Relaxed point defects in WMoGaB2 (Pmmn)

Each is one defect in a periodic cell, named by the atoms that it adds and removes. Nearby atoms may have rearranged, and its site needn't be the most stable one. Unless it was free, the lattice is the bulk crystal's, which may come from another functional.

One Ga vacancy (B36Ga17Mo18W18), relaxed in r2SCAN:
89
Lattice="0 -9.3946 0 -9.5512 0 0 0 0 -11.1118" pbc="T T T"
W -8.755 -8.625 -10.265
W -5.567 -8.617 -10.251
W -2.392 -8.617 -10.251
W -8.755 -5.467 -10.265
W -5.567 -5.475 -10.251
W -2.392 -5.475 -10.251
W -8.755 -2.349 -10.244
W -5.567 -2.349 -10.24
W -2.392 -2.349 -10.24
B -7.149 -7.046 -9.54
B -3.98 -7.046 -9.509
B -0.811 -7.046 -9.54
B -7.161 -3.915 -9.5
B -3.98 -3.911 -9.487
B -0.799 -3.915 -9.5
B -7.161 -0.782 -9.5
B -3.98 -0.786 -9.487
B -0.799 -0.782 -9.5
B -7.159 -8.612 -8.544
B -3.98 -8.612 -8.536
B -0.8 -8.612 -8.544
B -7.159 -5.48 -8.544
B -3.98 -5.48 -8.536
B -0.8 -5.48 -8.544
B -7.165 -2.349 -8.529
B -3.98 -2.349 -8.52
B -0.795 -2.349 -8.529
Mo -8.755 -7.046 -7.9
Mo -5.572 -7.046 -7.812
Mo -2.387 -7.046 -7.812
Mo -8.755 -3.927 -7.803
Mo -5.581 -3.93 -7.78
Mo -2.378 -3.93 -7.78
Mo -8.755 -0.77 -7.803
Mo -5.581 -0.768 -7.78
Mo -2.378 -0.768 -7.78
Ga -3.98 -8.587 -6.223
Ga -7.318 -8.451 -6.155
Ga -0.642 -8.451 -6.155
Ga -7.318 -5.641 -6.155
Ga -0.642 -5.641 -6.155
Ga -3.98 -5.504 -6.223
Ga -7.19 -2.349 -6.22
Ga -3.98 -2.349 -6.211
Ga -0.769 -2.349 -6.22
Ga -5.602 -7.046 -4.863
Ga -2.357 -7.046 -4.863
Ga -8.755 -3.958 -4.869
Ga -5.603 -3.947 -4.913
Ga -2.357 -3.947 -4.913
Ga -5.603 -0.75 -4.913
Ga -2.357 -0.75 -4.913
Ga -8.755 -0.739 -4.869
Mo -7.161 -8.61 -3.294
Mo -3.98 -8.611 -3.321
Mo -0.798 -8.61 -3.294
Mo -7.161 -5.482 -3.294
Mo -3.98 -5.481 -3.321
Mo -0.798 -5.482 -3.294
Mo -7.164 -2.349 -3.332
Mo -3.98 -2.349 -3.334
Mo -0.795 -2.349 -3.332
B -8.755 -7.046 -2.665
B -5.573 -7.046 -2.57
B -2.386 -7.046 -2.57
B -8.755 -3.918 -2.57
B -5.571 -3.914 -2.584
B -2.388 -3.914 -2.584
B -8.755 -0.779 -2.57
B -5.571 -0.784 -2.584
B -2.388 -0.784 -2.584
B -8.755 -8.604 -1.623
B -5.573 -8.615 -1.61
B -2.386 -8.615 -1.61
B -8.755 -5.488 -1.623
B -5.573 -5.477 -1.61
B -2.386 -5.477 -1.61
B -8.755 -2.349 -1.617
B -5.569 -2.349 -1.62
B -2.39 -2.349 -1.62
W -7.168 -7.046 -0.877
W -3.98 -7.046 -0.866
W -0.791 -7.046 -0.877
W -7.16 -3.907 -0.867
W -3.98 -3.912 -0.87
W -0.799 -3.907 -0.867
W -7.16 -0.79 -0.867
W -3.98 -0.785 -0.87
W -0.799 -0.79 -0.867
